Relaxed structures from a DFT study of interstitial F in amorphous In-Ga-Zn oxide (In:Ga:Zn = 5:1:3)

They can include metastable forms and reference structures, such as a clean host or a free molecule. Learned potentials proposed many of the starting structures, and made any amorphous part.

A periodic cell (FGa8In40O96Zn24, charge -1), relaxed in r2SCAN:
169
Lattice="12.9704 0 0 0 12.9704 0 0 0 12.9704" pbc="T T T"
O 10.798 7.049 0.039
O 5.809 4.316 0.078
O 0.321 4.528 0.192
O 10.373 2.821 0.262
In 11.161 4.95 0.542
O 10.576 10.155 0.601
Zn 12.131 11.364 0.644
Zn 4.12 4.377 0.931
In 1.198 2.704 1.045
O 2.991 6.031 0.959
O 2.351 0.678 1.09
O 7.562 1.594 1.089
In 4.126 7.804 1.087
Zn 4.383 0.761 1.169
In 7.516 4.352 1.172
O 5.909 8.956 1.229
In 2.866 11.159 1.221
O 10.998 12.963 1.171
O 2.648 9.138 1.503
O 4.808 11.828 1.487
Zn 7.536 7.878 1.644
Zn 9.368 2.067 1.713
O 0.748 11.225 1.753
In 6.575 10.765 1.998
In 0.605 9.001 2.083
O 7.38 6.138 2.324
Ga 10.199 9.795 2.298
O 0.006 1.776 2.542
O 10.51 5.361 2.508
O 8.435 9.327 2.685
O 1.863 3.814 2.833
O 4.484 4.415 2.826
O 0.678 7.014 2.788
O 4.953 1.388 2.949
O 8.142 3.432 2.866
In 1.431 0.144 2.984
Zn 7.009 1.622 3.035
In 11.438 0.402 3.139
In 2.417 5.862 3.07
O 4.308 7.15 3.146
O 11.544 8.789 3.075
O 7.027 12.483 3.084
Zn 5.739 5.772 3.381
O 10.405 11.258 3.445
O 2.976 11.786 3.448
O 9.595 1.236 3.458
In 11.771 6.562 3.73
In 3.619 2.785 3.786
In 4.92 12.413 3.898
In 8.854 5.085 4.046
O 5.599 10.358 4.029
In 8.697 12.31 4.218
O 12.871 12.332 4.244
In 0.446 3.006 4.345
O 0.886 9.658 4.294
O 2.088 1.524 4.444
In 4.806 8.503 4.634
O 12.303 4.725 4.693
In 8.645 8.793 4.763
In 11.946 10.398 4.765
O 6.77 5.145 4.868
O 9.722 6.888 4.868
O 6.811 7.962 5.009
Zn 2.239 10.96 5.008
O 7.359 1.464 5.079
O 11.897 1.789 5.22
O 2.211 6.237 5.179
O 8.086 10.724 5.52
In 9.795 1.927 5.586
In 1.424 8.118 5.555
O 4.463 3.038 5.679
O 12.484 7.226 5.749
O 3.288 9.443 5.69
O 10.014 12.809 5.738
O 8.904 3.775 5.841
In 6.569 3.297 5.908
O 10.351 9.444 5.895
Zn 6.221 10.711 5.997
O 5.199 12.476 6.016
In 12.952 0.249 6.223
O 1.474 3.621 6.189
In 0.174 5.268 6.534
In 6.619 6.536 6.518
O 4.619 7.249 6.484
Zn 10.744 7.598 6.547
O 1.892 12.18 6.483
Zn 6.845 0.444 6.725
O 12.289 11.228 6.741
Ga 3.046 2.992 6.871
Zn 3.198 6.008 6.855
In 9.74 11.199 6.992
Zn 3.687 12.673 7.373
O 1.554 8.849 7.538
O 6.682 4.732 7.59
O 5.816 9.956 7.73
O 9.776 1.863 7.82
O 6.845 2.107 7.786
In 3.8 9.123 7.806
O 2.929 1.518 7.925
Zn 8.456 3.401 7.899
O 7.951 12.224 7.876
O 0.013 1.382 7.991
O 3.532 4.453 7.997
In 1.031 10.886 8.007
O 11.829 4.655 8.084
O 1.411 6.178 8.063
O 7.79 7.382 8.055
O 10.814 7.677 8.408
In 11.545 2.693 8.606
O 3.081 10.955 8.624
O 10.489 11.779 8.794
Zn 5.202 4.584 8.872
Zn 6.491 8.477 8.928
O 4.973 12.836 8.979
Ga 1.528 1.482 9.136
O 4.694 7.766 9.174
In 0.714 7.883 9.216
O 9.227 4.409 9.34
Zn 2.022 4.78 9.316
Zn 7.859 5.861 9.325
In 6.573 11.376 9.271
In 9.243 0.381 9.409
Zn 5.964 1.482 9.392
F 0.989 12.566 9.444
Zn 9.399 8.541 9.479
In 10.973 5.892 9.58
O 0.999 3.197 9.78
O 0.229 9.978 9.772
O 7.75 9.623 10.129
O 7.324 0.203 10.34
O 4.935 2.948 10.321
O 6.255 5.384 10.286
O 10.636 1.831 10.404
In 11.612 11.175 10.366
In 3.66 11.927 10.418
O 9.202 6.847 10.474
O 2.288 8.422 10.52
O 2.616 0.954 10.724
O 12.47 7.053 10.653
Ga 3.736 7.318 10.68
O 2.868 5.669 10.832
O 5.285 10.692 10.821
O 10.582 9.378 10.993
In 9.473 3.485 11.278
Ga 6.243 3.906 11.331
O 11.302 4.553 11.262
O 7.587 2.668 11.39
Zn 12.931 3.505 11.383
O 9.86 12.336 11.376
Ga 3.763 2.155 11.547
Zn 1.409 9.795 11.541
O 12.597 12.173 11.885
Ga 11.785 8.209 11.958
In 6.26 9.351 12.026
O 4.818 7.791 12.084
In 9.115 10.491 12.132
O 2.454 11.369 12.069
Zn 1.349 0.151 12.152
In 11.225 0.912 12.316
O 4.983 0.997 12.344
O 0.205 1.816 12.348
Ga 9.098 6.899 12.274
In 7.082 0.571 12.365
Zn 1.908 5.387 12.447
O 8.84 5.114 12.732
O 2.943 3.268 12.786
O 8.108 8.367 12.757
O 0.136 9.086 12.87
O 7.338 11.247 12.956

A periodic cell (FGa8In40O96Zn24, charge -1), relaxed in HSE06:
169
Lattice="12.9704 0 0 0 12.9704 0 0 0 12.9704" pbc="T T T"
O 10.814 7.037 0.025
O 5.83 4.312 0.085
O 10.381 2.82 0.248
O 0.32 4.52 0.189
In 11.165 4.942 0.536
O 10.575 10.171 0.622
Zn 12.141 11.371 0.64
Zn 4.135 4.379 0.936
In 1.2 2.707 1.046
O 3.014 6.04 0.974
O 2.337 0.679 1.106
O 7.587 1.475 1.11
In 4.13 7.822 1.096
O 11.038 0.01 1.166
Zn 4.367 0.742 1.179
In 7.525 4.435 1.172
O 5.912 8.966 1.222
In 2.844 11.15 1.23
O 2.642 9.135 1.507
O 4.779 11.811 1.494
Zn 7.547 7.912 1.645
Zn 9.352 2.071 1.697
O 0.749 11.204 1.761
In 6.545 10.772 1.992
In 0.602 8.993 2.085
O 7.374 6.172 2.329
Ga 10.218 9.789 2.315
O 10.534 5.356 2.505
O 0.023 1.792 2.553
O 8.459 9.33 2.704
O 8.156 3.448 2.811
O 1.877 3.824 2.832
O 4.501 4.403 2.83
O 0.678 7.011 2.783
In 1.443 0.16 2.998
O 4.937 1.367 2.963
Zn 7 1.597 3.023
In 11.454 0.424 3.127
In 2.417 5.871 3.07
O 4.317 7.157 3.147
O 11.562 8.787 3.076
O 7.016 12.443 3.115
Zn 5.742 5.772 3.39
O 10.428 11.263 3.446
O 9.608 1.227 3.453
O 2.968 11.797 3.462
In 11.784 6.553 3.731
In 3.627 2.788 3.785
In 4.913 12.399 3.909
In 8.874 5.068 4.044
O 5.571 10.341 4.033
In 8.716 12.29 4.189
O 12.875 12.354 4.234
In 0.456 3.018 4.345
O 0.87 9.652 4.324
O 2.091 1.547 4.443
O 12.318 4.725 4.699
In 4.806 8.485 4.652
O 9.723 6.886 4.848
In 8.649 8.786 4.765
In 11.952 10.425 4.772
O 6.8 5.139 4.861
O 6.817 7.974 5.036
Zn 2.242 10.943 5.011
O 7.334 1.493 5.058
O 11.908 1.789 5.221
O 2.228 6.272 5.161
O 8.093 10.72 5.509
In 9.808 1.918 5.571
In 1.408 8.115 5.575
O 4.459 3.058 5.673
O 3.286 9.42 5.702
O 9.97 12.815 5.735
O 8.933 3.758 5.817
O 12.487 7.203 5.756
In 6.563 3.298 5.895
O 10.355 9.463 5.887
Zn 6.227 10.706 5.988
O 5.203 12.473 6.011
In 0.009 0.266 6.218
O 1.485 3.648 6.18
In 6.623 6.522 6.51
O 4.636 7.229 6.48
Zn 10.751 7.614 6.535
O 1.893 12.174 6.485
In 0.159 5.255 6.551
Zn 6.853 0.45 6.705
O 12.295 11.266 6.734
Zn 3.196 6.007 6.842
Ga 3.047 3.006 6.866
In 9.716 11.21 6.979
Zn 3.688 12.68 7.374
O 1.54 8.863 7.543
O 6.685 4.714 7.563
O 5.796 9.969 7.728
O 9.771 1.844 7.817
O 6.838 2.106 7.773
In 3.788 9.148 7.805
O 2.926 1.53 7.912
Zn 8.457 3.392 7.882
O 7.933 12.215 7.879
O 0.023 1.415 7.977
O 3.538 4.457 7.996
In 1.019 10.897 8.008
O 11.83 4.63 8.099
O 1.4 6.186 8.057
O 7.746 7.357 8.063
O 10.751 7.648 8.396
In 11.523 2.674 8.595
O 3.06 10.957 8.637
O 10.451 11.741 8.796
Zn 5.221 4.551 8.86
Zn 6.461 8.478 8.91
O 4.965 12.824 8.988
Ga 1.536 1.5 9.131
O 4.65 7.798 9.173
In 0.735 7.891 9.222
O 9.225 4.39 9.338
Zn 2.039 4.796 9.319
Zn 7.862 5.848 9.328
In 6.563 11.374 9.272
In 9.242 0.362 9.407
Zn 5.961 1.468 9.377
F 0.978 12.593 9.426
Zn 9.374 8.528 9.499
In 10.966 5.886 9.569
O 1.039 3.201 9.802
O 0.207 9.99 9.759
O 7.711 9.607 10.125
O 7.332 0.205 10.341
O 4.949 2.929 10.335
O 6.261 5.351 10.28
O 10.632 1.819 10.397
In 11.587 11.163 10.365
In 3.656 11.914 10.421
O 9.204 6.828 10.478
O 2.267 8.44 10.537
O 12.451 7.073 10.615
O 2.629 0.946 10.723
Ga 3.721 7.348 10.691
O 2.848 5.705 10.844
O 5.29 10.714 10.834
O 10.564 9.38 11.012
In 9.485 3.481 11.276
Ga 6.252 3.89 11.341
O 11.303 4.552 11.251
O 7.607 2.671 11.43
Zn 12.932 3.496 11.381
O 9.865 12.325 11.376
Zn 1.384 9.815 11.546
Ga 3.766 2.145 11.556
Ga 11.786 8.203 11.946
O 12.587 12.166 11.866
In 6.269 9.362 12.02
Zn 1.345 0.151 12.142
O 4.805 7.826 12.088
O 2.454 11.374 12.076
In 9.125 10.501 12.167
In 11.232 0.909 12.308
Ga 9.114 6.903 12.271
In 7.077 0.582 12.352
O 4.993 1.012 12.369
O 0.203 1.812 12.358
Zn 1.918 5.398 12.474
O 8.861 5.122 12.734
O 2.954 3.258 12.798
O 8.114 8.359 12.753
O 0.126 9.075 12.87
O 7.337 11.219 12.957
